Relaxed surfaces of La4Si4O13 (P-1)

Miller indices refer to the conventional cell with roughly a = 5.4 Å, b = 8.7 Å, c = 14.1 Å, alpha = 90.5°, beta = 112.7°, gamma = 90.0°. A slab's termination, or an adsorbate's site, needn't be the most stable one. Unless it was free, the lattice is the bulk crystal's, which may come from another functional.

A (100) slab (24 La, 78 O and 24 Si atoms), relaxed in r2SCAN:
126
Lattice="8.659 0 0 -0.3991 14.2015 0 0 0 30.8569" pbc="T T F"
La 1.44 2.099 8.232
O 0.656 13.955 8.247
O 2.79 6.882 8.388
La 2.402 9.377 8.375
O 1.886 11.584 8.504
O 2.057 4.26 8.794
O 3.49 1.703 9.135
O 7.916 1.857 9.09
O 4.563 9.043 9.212
Si 1.67 13.036 9.192
Si 1.968 5.794 9.291
O 0.355 8.899 9.315
O 0.411 6.242 9.444
La 7.156 13.547 9.529
La 4.89 6.651 9.743
O 4.952 13.98 9.694
Si 3.825 0.265 9.875
Si -0.135 7.599 10.171
O 5.28 4.401 10.321
O 7.005 11.366 10.278
O 6.941 7.448 10.393
O 0.794 12.865 10.609
O 1.186 2.101 10.723
Si 8.221 2.115 10.665
O 2.751 9.93 10.724
O 2.742 5.828 10.751
Si 4.329 9.519 10.784
La 3.167 3.327 11.191
O 7.658 3.505 11.245
La 0.546 10.499 11.336
O 3.56 0.6 11.481
O 7.728 0.805 11.507
Si 6.011 10.983 11.514
Si 6.182 4.056 11.624
O 0.46 7.855 11.67
O 4.462 8.128 11.677
O 5.312 2.924 12.443
O 5.684 12.277 12.435
O 6.987 10.03 12.485
O 6.289 5.317 12.615
La 1.447 0.135 12.746
La 5.565 0.446 12.948
La 2.454 7.298 12.986
La 6.826 7.61 13.019
O 2.833 4.822 13.38
O 0.635 11.964 13.374
O 2.216 2.313 13.469
O 1.691 9.606 13.519
O 3.222 13.772 14.179
O 7.065 13.996 14.224
Si 2.021 3.707 14.266
O 0.158 6.763 14.291
O 4.798 6.924 14.252
Si 1.587 10.998 14.351
O 0.46 4.107 14.467
La 6.988 11.451 14.55
La 5.057 4.405 14.641
O 5.281 1.929 15.144
O 6.973 9.004 15.147
Si 3.332 12.397 15.088
Si -0.12 5.439 15.214
O 1.073 0.313 15.276
O 4.875 11.956 15.337
O 2.786 7.797 15.52
Si 8.18 0.113 15.643
O 6.987 5.239 15.581
O 2.779 3.623 15.712
O 0.688 10.749 15.71
Si 4.329 7.356 15.769
La 3.003 1.146 16.216
La 0.673 8.302 16.307
O 7.6 1.444 16.39
Si 6.074 8.755 16.506
Si 6.039 1.845 16.59
O 0.596 5.758 16.633
O 2.863 12.829 16.605
O 7.503 12.99 16.566
O 4.439 5.982 16.678
O 5.97 10.147 17.338
O 5.844 3.238 17.388
O 5.227 0.729 17.477
O 7.026 7.789 17.483
La 0.835 12.143 17.838
La 2.495 5.105 17.909
La 5.207 12.455 17.871
La 6.613 5.416 18.111
O 1.771 0.235 18.242
O 2.748 2.628 18.414
O 1.977 7.476 18.422
O 0.674 9.723 18.372
Si 1.878 1.496 19.233
O 3.199 11.625 19.18
O 7.201 11.899 19.187
O 0.332 4.747 19.35
Si 1.649 8.77 19.343
O 4.5 4.951 19.376
La 7.115 9.254 19.52
O 0.402 2.046 19.611
La 4.893 2.225 19.666
O 6.874 3.45 20.134
O 4.91 9.823 20.133
Si 3.332 10.234 20.073
O 4.919 13.925 20.106
Si 8.498 3.437 20.192
O 6.867 6.888 20.248
O 2.78 1.15 20.535
O 0.72 12.305 20.463
O 0.656 8.387 20.579
Si 7.796 12.154 20.686
Si 4.235 5.287 20.982
La 2.771 13.102 21.113
O 2.709 5.773 21.163
La 0.504 6.207 21.327
O 7.25 13.511 21.413
O 7.306 10.854 21.542
O 3.098 10.71 21.645
Si 5.693 13.96 21.566
O 4.57 3.848 21.722
Si 5.991 6.717 21.665
O 0.144 3.695 21.767
O 6.003 1.291 22.063
O 5.775 8.169 22.353
La 5.259 10.376 22.482
O 4.87 12.871 22.469
La 6.62 3.453 22.625
O 7.005 5.798 22.61

A (10-2) slab (24 La, 78 O and 24 Si atoms), relaxed in r2SCAN with the first 50 atoms held:
126
Lattice="8.659 0 0 -0.4991 14.0735 0 0 0 31.0426" pbc="T T F"
O 1.218 2.817 12.595
O 2.748 9.83 12.598
La 5.618 5.614 12.879
La 6.705 12.81 12.914
La 1.355 5.37 13.07
La 2.442 12.567 13.106
O 7.341 1.29 13.389
O 5.312 8.351 13.387
O 6.007 10.832 14.099
O 6.262 3.63 14.226
O 7.553 6.131 14.262
O 4.694 13.225 14.265
O 3.702 5.965 14.389
O 0.082 13.156 14.369
O 3.181 0.674 14.547
Si 6.445 2.047 14.547
Si 6.108 9.269 14.475
O 7.653 8.811 14.641
La 1.07 1.607 14.745
La 3.065 8.537 14.729
O 1.137 7.273 14.765
Si 4.719 0.528 15.041
Si 8.222 7.357 15.09
O 1.062 4.1 15.159
O 2.74 11.116 15.16
O 7.447 2.061 15.884
O 5.27 9.119 15.883
Si 3.79 5.633 16.001
Si -0.212 12.877 15.953
La 7.439 4.554 16.298
La 4.945 11.697 16.314
O 6.873 12.962 16.278
O 0.357 11.424 16.402
Si 2.064 4.114 16.495
O 5.328 5.487 16.495
Si 1.902 10.966 16.568
O 4.807 0.196 16.653
O 7.928 7.078 16.674
O 0.956 0.029 16.781
O 2.247 2.531 16.816
O 3.317 7.009 16.777
O 2.003 9.403 16.944
O 1.168 4.871 17.654
O 2.698 11.883 17.656
La 5.568 7.668 17.937
La 7.155 0.79 17.973
La 1.305 7.424 18.128
La 2.892 0.547 18.164
O 7.291 3.344 18.447
O 5.262 10.405 18.445
La 6.747 10.851 8.317
La 5.672 3.655 8.435
O 7.103 13.201 8.391
O 5.325 6.108 8.457
O 6.058 8.725 8.936
O 6.408 1.513 8.978
O 4.727 11.225 9.184
O 3.602 3.937 9.315
O 7.674 4.132 9.286
O 0.153 11.014 9.307
Si 6.127 7.179 9.389
O 2.84 13.147 9.36
Si 6.104 14.029 9.413
O 7.684 6.759 9.592
La 0.678 13.544 9.758
La 3.137 6.408 9.856
Si 4.268 12.644 9.896
O 1.058 1.842 10.153
O 1.183 5.407 10.243
Si 8.256 5.354 10.186
O 2.836 8.796 10.172
O 7.491 0.015 10.836
O 5.325 7.112 10.836
Si 3.778 3.494 10.895
Si -0.122 10.725 10.884
O 5.398 3.305 11.022
O 6.925 10.825 11.055
La 7.62 2.448 11.239
La 4.886 9.646 11.231
Si 2.071 1.985 11.438
O 0.432 9.284 11.376
O 4.299 12.265 11.516
Si 1.982 8.832 11.559
O 7.778 5.02 11.715
O 0.494 11.985 11.707
O 3.48 4.851 11.781
O 2.271 0.434 11.884
O 2.162 7.34 12.138
O 5.848 12.894 18.904
O 6.238 5.727 19.158
O 0.731 1.141 19.327
O 5.029 1.31 19.261
O 7.516 8.249 19.336
O 3.711 7.97 19.527
Si 6.028 11.403 19.484
Si 6.438 4.176 19.604
O 7.578 10.95 19.666
La 0.889 3.713 19.803
La 3.124 10.589 19.812
O 3.112 2.855 20.02
O 1.085 9.41 19.988
Si 4.732 2.667 20.147
O 1.018 6.146 20.206
Si 8.132 9.509 20.158
O 2.685 13.122 20.206
O 7.326 0.754 20.8
Si 0.253 0.807 20.857
O 7.451 4.319 20.889
O 5.174 11.439 20.871
Si 3.742 7.59 21.146
La 4.873 13.826 21.187
La 7.332 6.691 21.284
O 0.326 13.475 21.45
Si 1.906 6.205 21.63
O 4.907 2.224 21.728
O 5.17 7.088 21.682
O 7.857 9.221 21.736
Si 1.883 13.055 21.654
O 0.835 2.029 21.756
O 3.283 9.009 21.858
O 2.101 4.648 22.065
O 1.952 11.509 22.107
O 3.184 0.053 22.586
La 2.838 2.506 22.608
O 0.907 7.033 22.652
La 1.263 9.383 22.726

A (10-4) slab (32 La, 104 O and 32 Si atoms), relaxed in r2SCAN:
168
Lattice="8.659 0 0 -0.599 20.8061 0 0 0 29.0853" pbc="T T F"
O 6.04 4.079 7.997
O 5.862 14.338 8.097
O 1.081 8.024 8.219
O 2.475 18.508 8.409
O 5.371 1.413 8.532
O 6.996 11.797 8.476
Si 0.112 6.878 8.607
O 7.233 7.113 8.617
O 0.476 15.023 8.602
O 3.102 4.526 8.795
O 4.621 8.125 8.757
Si 3.103 17.118 8.82
O 7.245 18.434 8.767
Si 6.192 2.78 8.914
Si 6.061 13.04 9.02
O 4.663 17.156 9.006
O 7.764 2.435 9.194
O 0.619 5.49 9.165
La 5.141 5.819 9.199
La 6.567 9.469 9.239
La 6.899 16.098 9.198
La 5.228 19.681 9.328
La 0.563 12.681 9.445
O 2.747 11.768 9.453
La 3.303 2.204 9.615
La 2.796 8.997 9.641
La 0.463 19.341 9.565
Si 1.449 15.686 9.707
O 1.246 1.054 9.793
Si 2.083 5.15 9.882
Si 4.224 12.007 10.12
Si 8.402 1.428 10.278
O 0.082 10.244 10.306
O 4.722 10.432 10.313
O 7.021 13.661 10.274
O 7.059 20.773 10.298
O 5.468 3.229 10.362
O 0.67 16.947 10.4
O 2.7 6.536 10.471
O 3.303 20.606 10.505
O 1.868 14.52 10.728
O 1.895 4.021 11.007
O 6.281 8.428 11.368
O 5.594 18.646 11.489
O 5.42 5.877 11.696
O 4.259 12.544 11.685
O 6.717 16.158 11.707
O 8.212 1.939 11.821
Si -0.128 10.825 11.814
O 0.639 12.268 11.846
O 3.369 1.876 12.021
O 0.521 19.391 11.988
Si 3.908 0.303 12.059
O 2.887 8.907 12.09
O 6.994 11.192 12.145
Si 6.243 7.135 12.325
Si 5.864 17.358 12.44
O 5.415 0.511 12.641
La 6.628 13.661 12.607
La 5.732 3.067 12.718
O 7.764 6.719 12.722
La 5.065 10.135 12.807
La 6.935 20.402 12.817
La 3.203 6.518 12.935
O 0.467 9.798 12.933
La 2.424 13.484 12.933
La 0.505 17.009 12.86
La 1.414 2.964 13.055
O 2.627 16.13 13.122
Si 1.525 20.04 13.165
Si 2.01 9.526 13.341
O 1.252 5.471 13.635
O 5.374 7.6 13.644
O 4.631 14.65 13.623
Si 4.161 16.233 13.639
O 6.916 17.981 13.581
O 7.676 4.203 13.685
O 0.038 14.609 13.723
O 1.241 0.47 13.808
Si 8.329 5.687 13.834
O 2.772 10.898 13.782
O 3.833 4.118 13.856
O 1.622 18.811 14.227
O 2.154 8.43 14.516
O 5.906 12.376 14.569
O 6.438 1.995 14.858
O 4.227 16.688 15.229
O 5.288 9.908 15.304
Si -0.269 15.119 15.251
O 6.819 20.336 15.277
Si 3.899 4.574 15.446
O 8.022 6.198 15.363
O 2.686 13.206 15.441
O 0.384 16.603 15.4
O 1.144 2.825 15.504
O 3.429 6.156 15.463
O 6.808 15.335 15.45
Si 6.05 11.28 15.744
Si 6.535 0.766 15.92
O 5.433 4.676 15.963
La 6.646 17.842 16.03
La 7.555 3.797 16.226
La 5.636 7.322 16.152
O 7.593 11.008 16.153
La 4.857 14.288 16.15
La 1.125 0.404 16.268
La 2.995 10.671 16.278
O 0.296 14.087 16.364
La 2.328 17.739 16.367
O 2.645 20.295 16.444
La 1.432 7.145 16.478
Si 2.196 3.449 16.645
Si 1.817 13.671 16.76
O 1.066 9.614 16.94
O 5.173 11.899 16.995
Si 4.152 20.503 17.026
O 7.539 1.415 17.097
O 4.691 18.93 17.064
O 7.421 8.538 17.239
Si 8.188 9.982 17.271
O -0.152 18.867 17.265
O 1.343 4.648 17.378
O 3.801 8.262 17.401
O 2.64 14.929 17.389
O 2.466 2.16 17.597
O 1.779 12.378 17.717
O 6.165 16.785 18.078
O 6.192 6.286 18.358
O 4.757 0.2 18.58
O 5.36 14.27 18.615
O 7.39 3.859 18.686
O 2.592 17.577 18.723
O 1.001 0.033 18.787
O 1.039 7.145 18.812
O 3.338 10.374 18.772
O 7.978 10.562 18.779
Si -0.342 19.378 18.807
Si 3.836 8.799 18.965
Si 5.977 15.656 19.203
O 6.814 19.753 19.292
Si 6.611 5.121 19.378
La 5.264 11.809 19.445
La 7.597 1.465 19.52
La 4.757 18.602 19.471
La 7.497 8.125 19.64
O 5.313 9.038 19.632
La 2.832 1.125 19.757
La 1.493 11.337 19.846
La 1.161 4.708 19.887
La 2.919 14.987 19.886
O 7.441 15.316 19.92
O 0.296 18.371 19.891
O 3.397 3.65 20.08
Si 1.999 7.766 20.065
Si 1.868 18.026 20.172
O 0.815 2.372 20.318
Si 4.957 3.688 20.266
O 3.439 12.682 20.329
O 4.958 16.28 20.29
O 7.584 5.783 20.484
O 0.827 13.693 20.468
Si 7.948 13.928 20.478
O 1.064 9.01 20.609
O 2.689 19.393 20.553
O 5.585 2.298 20.676
O 6.979 12.782 20.867
O 2.198 6.468 20.989
O 2.02 16.727 21.088
